Relaxed structures from a DFT study of these cases:
- (dimethylamino)dimethyl(octyl)silane adsorbed on amorphous Al2O3 with 7.2 OH per nm²
- the reaction O-H* + SiMe2(nOct)(NMe2) → O-SiMe2(nOct)* + HNMe2 (SiMe2(nOct)(NMe2) = (dimethylamino)dimethyl(octyl)silane) on amorphous Al2O3 with 7.2 OH per nm²
- the reaction SiMe2(nOct)(NMe2) → SiMe2(nOct)* + NMe2* (SiMe2(nOct)(NMe2) = (dimethylamino)dimethyl(octyl)silane) on amorphous Al2O3 with 7.2 OH per nm²

They can include metastable forms and reference structures, such as a clean host or a free molecule. Learned potentials proposed many of the starting structures, and made any amorphous part.

A slab (Al72C12H57NO122Si), relaxed in r2SCAN+rVV10 with the first 104 atoms held:
265
Lattice="14.9465 0 0 -0.4733 14.8365 0 0 0 35" pbc="T T F"
H 10.179 3.767 6
H 2.469 11.185 6
H 1.038 0.044 6.198
H 8.275 7.462 6.198
H 3.041 3.541 6.731
H 10.277 10.959 6.731
O 0.355 0.411 6.761
O 10.582 3.503 6.828
O 7.592 7.829 6.761
O 2.872 10.921 6.828
H 12.92 3.476 7.071
H 5.21 10.894 7.071
O 3.419 3.941 7.52
O 10.655 11.36 7.52
H 5.532 0.909 7.611
H 12.769 8.327 7.611
O 12.959 4.206 7.703
H 6.51 6.627 7.696
O 5.249 11.624 7.703
H 13.746 14.045 7.696
O 0.908 3.279 7.923
O 9.609 5.759 7.856
O 8.144 10.697 7.923
O 1.899 13.177 7.856
O 2.869 1.349 8.008
O 5.553 1.782 8.013
O 10.106 8.767 8.008
O 12.79 9.2 8.013
O 9.796 0.95 8.106
Al 0.861 1.464 8.097
Al 9.611 2.621 8.104
O 7.967 3.343 8.13
Al 11.228 4.802 8.081
O 2.086 8.368 8.106
Al 8.097 8.882 8.097
Al 1.901 10.039 8.104
O 0.257 10.761 8.13
Al 3.518 12.22 8.081
O 6.422 5.827 8.281
O 13.659 13.245 8.281
Al 8.092 5.105 8.485
Al 0.382 12.523 8.485
Al 4.02 2.601 8.626
O 11.853 6.381 8.639
Al 11.257 10.019 8.626
O 4.143 13.8 8.639
O 14.058 1.818 8.656
O 6.348 9.236 8.656
Al 2.06 4.405 8.78
Al 10.14 7.227 8.85
Al 9.296 11.824 8.78
Al 2.43 14.646 8.85
Al 14.329 3.702 8.858
Al 6.62 11.12 8.858
O 3.364 5.818 9.201
O 10.6 13.236 9.201
Al 6.812 2.434 9.336
O 10.482 3.667 9.326
Al 14.048 9.853 9.336
O 2.772 11.086 9.326
Al 10.332 0.011 9.432
O 1.192 0.202 9.424
Al 2.622 7.429 9.432
O 8.428 7.62 9.424
O 5.396 3.583 9.509
O 0.506 5.039 9.528
Al 5.085 5.312 9.5
O 12.633 11.001 9.509
O 7.743 12.458 9.528
Al 12.322 12.73 9.5
O 2.82 3.28 9.972
O 10.057 10.698 9.972
Al 12.64 7.015 10.114
Al 4.93 14.433 10.114
O 6.635 0.832 10.174
Al 13.199 1.684 10.16
O 8.344 5.219 10.245
O 13.872 8.251 10.174
Al 5.489 9.102 10.16
O 0.634 12.638 10.245
O 11.574 0.961 10.329
O 3.864 8.38 10.329
O 13.266 3.426 10.36
O 5.556 10.844 10.36
O 3.74 0.205 10.503
O 10.977 7.623 10.503
O 8.234 2.634 10.619
O 0.524 10.052 10.619
Al 7.493 6.852 10.739
O 1.411 7.275 10.674
Al -0.216 14.27 10.739
O 8.648 14.694 10.674
Al 9.451 3.925 10.782
Al 1.741 11.344 10.782
O 5.783 6.028 10.955
O 13.02 13.446 10.955
O 13.334 5.786 11.122
O 5.624 13.205 11.122
Al 0.322 5.853 11.183
Al 7.559 13.271 11.183
O 14.385 0.993 11.252
O 6.675 8.411 11.252
Al 7.978 1.094 11.604
Al 0.268 8.512 11.604
Al 2.675 3.561 11.639
Al 12.481 4.347 11.686
Al 9.9 10.925 11.652
Al 4.803 11.741 11.7
O 10.7 4.513 11.934
O 2.998 11.873 11.952
Al 2.949 0.414 12.092
Al 11.013 0.886 12.056
Al 10.166 7.774 12.086
Al 3.339 8.341 12.087
O 1.135 4.377 12.196
O 8.604 6.923 12.209
O 8.363 11.775 12.182
O 0.917 14.344 12.198
O 4.01 4.331 12.516
O 11.221 11.743 12.517
O 9.565 1.725 12.583
O 12.344 2.004 12.581
O 2.808 2.106 12.569
O 0.123 6.908 12.644
O 1.829 9.111 12.571
O 4.647 9.477 12.649
O 10.089 9.458 12.564
O 7.402 14.344 12.628
Al 5.175 5.753 12.681
O 13.83 9.098 12.73
Al 12.415 13.149 12.692
O 6.67 1.716 12.786
Al 13.939 1.207 12.898
Al 6.235 8.669 12.896
O 3.701 6.915 13.066
O 10.98 14.343 13.07
O 11.354 7.07 13.227
O 3.708 14.65 13.161
O 6.653 4.785 13.342
O 13.873 12.161 13.301
O 12.731 4.508 13.481
O 6.194 7.068 13.498
O 4.99 11.949 13.506
O 13.485 14.464 13.557
Al 7.789 6.3 13.703
Al 12.641 8.188 13.742
Al 0.13 13.667 13.685
Al 5.453 0.807 13.785
Al 0.695 3.787 13.839
Al 13.86 10.503 13.812
Al 3.125 12.241 13.808
O 14.419 2.539 13.944
Al 6.679 3.129 13.857
Al 11.033 5.139 13.904
Al 7.912 11.279 13.865
O 6.771 9.94 13.963
Al 3.657 3.404 14.055
Al 10.903 10.877 14.086
Al 12.504 2.851 14.191
Al 9.538 2.142 14.323
Al 0.292 6.885 14.349
Al 1.763 9.454 14.317
O 1.391 12.512 14.295
Al 7.62 14.335 14.339
O 9.187 5.282 14.364
O 5.078 2.466 14.507
O 12.271 9.844 14.48
Al 4.856 10.219 14.475
O 3.087 10.564 14.543
O 10.841 3.304 14.589
H 0.961 11.62 14.62
H 8.819 4.371 14.65
O 2.029 3.017 14.784
O 8.117 2.981 14.811
O 0.335 10.301 14.786
O 9.279 10.544 14.768
O 7.363 12.65 14.794
O 9.555 0.392 14.886
O 3.871 5.06 14.929
O 0.388 5.192 14.866
Al 3.49 6.976 14.941
O 8.395 7.515 14.914
O 1.772 7.745 14.887
O 11.223 12.517 14.917
Al 10.808 14.472 14.947
O 5.942 14.657 14.926
O 0.933 14.815 14.863
O 13.647 7.381 14.995
O 12.37 1.245 15.12
Al 5.468 12.876 15.074
O 4.625 8.521 15.162
O 3.677 13.174 15.306
O 11.297 5.957 15.594
Al 1.505 1.54 15.651
H -0.133 5.092 15.737
Al 8.681 9.094 15.665
H 13.068 1.083 15.775
H 3.952 4.986 15.896
Al 9.612 6.565 15.939
H 5.175 8.317 15.929
O 5.4 11.249 15.932
H 11.344 12.49 15.883
Al 2.168 13.896 15.88
Al 12.763 6.583 16.36
H 6.19 10.834 16.352
O 2.976 0.825 16.455
O 10.021 8.288 16.508
O 0.114 1.84 16.632
O 3.625 6.691 16.695
O 7.419 9.664 16.735
O 10.997 14.134 16.668
H 13.697 9.315 16.821
H 1.44 4.054 16.876
H 10.994 8.341 16.894
O 13.877 5.364 16.956
H 3.476 1.112 17.222
H 6.095 2.685 17.227
H 3.704 3.302 17.156
H 8.731 4.807 17.239
H 8.605 2.305 17.313
O 8.858 5.755 17.257
H 3.384 7.4 17.291
O 1.455 13.186 17.265
H 10.775 14.798 17.32
H 1.519 12.248 17.435
H 0.078 1.415 17.491
N 12.305 7.912 17.566
C 13.161 9.084 17.741
H 7.497 9.425 17.66
H 1.861 5.439 17.817
C 1.404 4.443 17.895
H 12.564 9.964 18.015
H 13.245 2.675 18.093
C 3.738 3.587 18.218
H 4.1 4.621 18.227
C 6.148 2.861 18.31
C 8.613 2.289 18.41
H 6.459 3.907 18.43
Si 14.566 4.759 18.35
H 13.898 8.936 18.542
H 9.483 0.308 18.554
H 10.674 1.626 18.566
H 6.98 0.905 18.661
H 8.864 3.305 18.737
H 11.035 6.662 18.714
H 1.933 2.539 18.798
C 2.311 3.57 18.766
C 11.632 7.572 18.825
C 9.68 1.324 18.907
H 4.454 1.639 18.876
C 7.212 1.949 18.907
C 4.758 2.697 18.917
C 13.536 3.313 18.927
H 10.942 8.372 19.121
H 12.624 3.679 19.408
H -0.06 7.008 19.387
H 12.344 7.434 19.643
H 14.065 2.7 19.663
C 14.622 6.009 19.741
H 2.319 3.92 19.805
H 9.708 1.292 19.999
H 7.189 2.018 20.001
H 4.79 2.941 19.986
H 13.695 6.076 20.309
H 0.459 5.698 20.439

A slab (Al72C12H57NO122Si), relaxed in r2SCAN+rVV10 with the first 104 atoms held:
265
Lattice="14.9465 0 0 -0.4733 14.8365 0 0 0 35" pbc="T T F"
H 10.179 3.767 6
H 2.469 11.185 6
H 1.038 0.044 6.199
H 8.275 7.462 6.199
H 3.041 3.541 6.731
H 10.277 10.959 6.731
O 0.355 0.411 6.761
O 10.582 3.503 6.829
O 7.592 7.829 6.761
O 2.872 10.921 6.829
H 12.92 3.476 7.071
H 5.21 10.895 7.071
O 3.419 3.941 7.52
O 10.655 11.36 7.52
H 5.532 0.909 7.611
H 12.769 8.327 7.611
O 12.959 4.206 7.703
H 6.51 6.627 7.696
O 5.249 11.624 7.703
H 13.746 14.045 7.696
O 0.907 3.279 7.923
O 9.609 5.759 7.856
O 8.144 10.697 7.923
O 1.899 13.177 7.856
O 2.869 1.349 8.008
O 5.553 1.782 8.013
O 10.105 8.767 8.008
O 12.79 9.2 8.013
O 9.796 0.95 8.106
Al 0.861 1.464 8.097
Al 9.611 2.621 8.104
O 7.967 3.343 8.13
Al 11.228 4.802 8.081
O 2.086 8.368 8.106
Al 8.097 8.883 8.097
Al 1.901 10.039 8.104
O 0.257 10.761 8.13
Al 3.518 12.22 8.081
O 6.423 5.827 8.281
O 13.659 13.245 8.281
Al 8.091 5.105 8.485
Al 0.382 12.523 8.485
Al 4.02 2.601 8.626
O 11.853 6.381 8.639
Al 11.257 10.019 8.626
O 4.143 13.8 8.639
O 14.057 1.818 8.656
O 6.348 9.236 8.656
Al 2.06 4.405 8.78
Al 10.14 7.227 8.85
Al 9.296 11.824 8.78
Al 2.43 14.646 8.85
Al 14.329 3.701 8.858
Al 6.619 11.12 8.858
O 3.364 5.818 9.201
O 10.6 13.236 9.201
Al 6.812 2.434 9.336
O 10.482 3.667 9.326
Al 14.049 9.853 9.336
O 2.772 11.086 9.326
Al 10.332 0.011 9.432
O 1.192 0.202 9.424
Al 2.622 7.429 9.432
O 8.428 7.62 9.424
O 5.396 3.583 9.509
O 0.506 5.039 9.528
Al 5.085 5.312 9.5
O 12.633 11.001 9.509
O 7.743 12.458 9.528
Al 12.322 12.73 9.5
O 2.82 3.28 9.972
O 10.057 10.698 9.972
Al 12.64 7.015 10.114
Al 4.93 14.433 10.114
O 6.635 0.832 10.174
Al 13.199 1.684 10.16
O 8.344 5.219 10.245
O 13.872 8.251 10.174
Al 5.489 9.102 10.16
O 0.634 12.638 10.245
O 11.574 0.961 10.329
O 3.864 8.38 10.329
O 13.266 3.426 10.36
O 5.556 10.844 10.36
O 3.74 0.205 10.503
O 10.977 7.623 10.503
O 8.234 2.634 10.619
O 0.524 10.053 10.619
Al 7.493 6.852 10.739
O 1.411 7.275 10.674
Al -0.217 14.27 10.739
O 8.648 14.694 10.674
Al 9.451 3.925 10.781
Al 1.741 11.344 10.781
O 5.783 6.028 10.955
O 13.02 13.446 10.955
O 13.334 5.786 11.122
O 5.624 13.205 11.122
Al 0.323 5.853 11.183
Al 7.559 13.271 11.183
O 14.385 0.993 11.252
O 6.675 8.411 11.252
Al 7.978 1.094 11.604
Al 0.268 8.512 11.604
Al 2.664 3.53 11.646
Al 9.878 10.976 11.641
Al 12.509 4.329 11.697
Al 4.805 11.745 11.707
O 3.002 11.915 11.937
O 10.704 4.459 11.957
Al 2.936 0.382 12.087
Al 11.047 0.921 12.079
Al 10.179 7.831 12.09
Al 3.344 8.343 12.079
O 1.126 4.364 12.189
O 8.625 6.925 12.206
O 8.352 11.814 12.21
O 0.9 14.351 12.209
O 3.999 4.326 12.508
O 11.24 11.755 12.471
O 9.547 1.705 12.565
O 2.837 2.071 12.577
O 0.144 6.917 12.621
O 1.849 9.126 12.567
O 10.061 9.523 12.584
O 7.381 14.338 12.629
O 12.361 2.05 12.662
Al 5.18 5.746 12.684
O 4.659 9.456 12.651
Al 12.42 13.161 12.69
O 6.604 1.676 12.751
O 13.893 9.119 12.782
Al 13.952 1.237 12.896
Al 6.247 8.66 12.903
O 3.72 6.914 13.053
O 10.959 14.341 13.054
O 11.385 7.205 13.185
O 3.634 14.527 13.213
O 6.633 4.752 13.325
O 13.912 12.195 13.314
O 12.694 4.532 13.51
O 6.23 7.06 13.527
O 5.036 11.944 13.491
O 13.458 14.484 13.532
Al 7.814 6.281 13.698
Al 0.107 13.707 13.706
Al 5.419 0.736 13.774
Al 6.629 3.086 13.821
Al 10.83 4.846 13.813
Al 12.664 8.222 13.783
Al 13.914 10.541 13.839
Al 3.261 12.421 13.811
Al 0.678 3.854 13.868
Al 7.874 11.317 13.898
O 14.492 2.506 13.967
O 6.807 9.922 13.964
Al 10.909 10.845 14.015
Al 3.669 3.434 14.056
Al 9.475 2.044 14.308
O 9.101 5.15 14.333
Al 0.344 6.902 14.326
Al 1.81 9.525 14.304
Al 7.564 14.292 14.331
Al 4.847 10.285 14.407
O 1.471 12.655 14.365
O 5.041 2.418 14.497
Al 12.556 2.791 14.456
O 10.794 3.159 14.546
O 12.313 9.889 14.492
O 3.098 10.676 14.519
H 8.682 4.257 14.662
H 1.084 11.738 14.656
O 8.056 2.895 14.797
O 2.047 3.127 14.781
O 0.11 5.219 14.802
O 0.399 10.386 14.805
O 9.286 10.593 14.773
O 11.271 12.497 14.849
O 1.272 0.055 14.923
O 9.518 0.323 14.865
O 3.959 5.085 14.915
Al 3.506 7.007 14.914
O 13.622 7.227 14.923
O 8.573 7.469 14.884
O 1.79 7.783 14.874
O 7.363 12.652 14.924
Al 10.761 14.385 14.923
O 5.942 14.701 14.963
Al 13.165 5.447 15.082
O 4.575 8.553 15.132
O 12.326 1.099 15.186
O 11.378 5.743 15.347
O 3.727 13.22 15.45
Al 1.484 1.646 15.628
Al 8.771 9.079 15.576
Al 5.529 12.975 15.606
Al 9.872 6.563 15.834
H 11.401 12.437 15.812
H 12.896 0.9 15.939
O 13.114 3.8 15.921
H 3.986 5.055 15.889
Al 2.119 13.931 15.853
O 5.415 11.135 15.952
H 4.806 8.495 16.067
O 10.321 8.348 16.241
H 13.913 3.405 16.331
H 6.21 10.681 16.301
O 2.954 0.878 16.381
H 5.629 1.599 16.655
O 3.584 6.721 16.685
O 10.866 13.986 16.657
H 3.737 1.253 16.788
O 0.267 2.178 16.76
O 7.608 9.531 16.79
H 10.932 8.673 16.902
H 8.94 0.165 17.058
H 2.903 7.125 17.222
O 9.086 5.992 17.251
O 1.426 13.284 17.294
H 10.605 14.608 17.334
H 8.716 2.556 17.406
H 7.384 8.836 17.414
H 1.261 12.345 17.367
H 7.863 12.56 17.462
H 11.077 1.671 17.607
H 0.244 1.767 17.626
H 10.9 4.031 17.595
C 5.729 1.558 17.74
H 9.384 5.22 17.726
H -0.18 6.99 17.696
N 5.889 13.365 17.65
H 12.66 5.524 17.884
H 4.284 11.992 17.883
H 6.195 2.498 18.048
H 6.65 11.414 18.041
C 8.625 0.492 18.051
C 6.986 12.445 18.097
H 4.757 1.524 18.242
H 0.014 4.548 18.222
H 3.839 13.664 18.206
Si 6.811 0.173 18.345
C 9.043 1.956 18.264
C 4.628 12.923 18.331
H 13.074 3.04 18.373
C 10.55 2.113 18.461
C 11.01 3.56 18.578
C 0.08 6.644 18.701
H 1.167 6.69 18.799
H 8.695 14.69 18.76
C 12.992 5.13 18.854
C 14.509 5.233 18.949
C 12.468 3.705 18.998
H 8.539 2.383 19.141
H 7.262 12.643 19.137
H 10.369 4.102 19.286
H 10.855 1.546 19.351
H 14.598 7.356 19.411
H 4.807 12.766 19.397
H 12.527 5.777 19.608
H -0.112 4.887 19.936
H 12.598 3.361 20.031
C 6.551 0.107 20.2
H 5.497 0.078 20.478
H 6.968 1.028 20.617
H 6.584 14.113 20.696
